MnRhPt6 (I4/mmm)

The starting structure is a guess, made by putting other elements into another crystal's structure, and relaxing or resizing it with learned potentials.

How was it computed?
The geometry is from PBEsol (our DFT code, 420 eV cutoff) under symmetry constraints. Values from the machine-learned potential SevenNet-l3i5 follow a separate relaxation.

Computing times, on virtual CPUs of a shared AMD EPYC server
Method | k-points | One run
PBEsol (our DFT code) | 5×5×4 | 1.9 min on 1 CPU
v2-sregTM (VASP) | 5×5×4 | not given
r2SCAN (VASP) | 5×5×4 | not given
SevenNet-l3i5 | n/a | under 1 s on 1 CPU
PBEsol+DMFT (w2dynamics) | 10×10×10 | not given
One run is the wall time to compute the 16-atom cell from scratch, at fixed geometry with those k-points, plus any analysis of its bands, orbitals and charges, which differs between methods. DMFT's k-points and times are for primitive cells, which can have fewer atoms, and one run covers its bands and all the iterations of its loop.

The relaxed crystal lies within 0.1 Å of the higher symmetry Fm-3m. In a test of crystals so near a higher symmetry, about one in twenty had stopped over 1 meV per atom short of its minimum. The formation energy's elemental references include antiferromagnetic fcc Mn. The density of states is a broadened average over interpolated bands, and can be 20% or more from the value at the Fermi level itself. Bulk MnRhPt6 was computed with one antiparallel order, which can lower its symmetry. At its relaxed geometry under PBEsol, the parallel order ends about 95 meV per magnetic atom higher, and no other order was tried.

Where are the atoms?
{"space_group": "I4/mmm (No. 139)", "abc_angstrom": [5.495, 5.495, 7.742], "angles": [90, 90, 90], "sites": [["Mn", "2a", 0, 0, 0], ["Rh", "2b", 0, 0, 0.5], ["Pt", "4c", 0, 0.5, 0], ["Pt", "8f", 0.25, 0.25, 0.25]]}

What is known of its stability?
At 0 K, SevenNet-l3i5 finds no imaginary vibration in a supercell of 64 atoms.

What does the calculation predict?
Property | PBEsol | SevenNet-l3i5
Formation energy (eV/atom) | −0.169 | −0.204
Volume per atom (Å³) | 14.61 | 15.29
Bulk modulus (GPa) | n/a | 250
Density of states within 0.4 eV of E_F (states/eV per atom) | 1.15 | n/a

It has no band gap in PBEsol, and the states at the Fermi level are mainly Pt d and Rh d. The hybrid HSE06 in our DFT code has no result, as its electronic state failed the program's own checks. The hybrid HSEsol in our DFT code has no result, as its electronic state failed the program's own checks. Dynamical mean-field theory (PBEsol+DMFT in w2dynamics; U = 6 eV and J = 0.76 eV on Mn d; U = 4.5 eV and J = 0.67 eV on Rh d) describes the paramagnet at 600 K. Such results depend on U and J. The paramagnet is a metal whose carriers scatter off the localised d electrons of Mn, so no mass enhancement is given. It has unscreened d moments of up to 4.1 μB.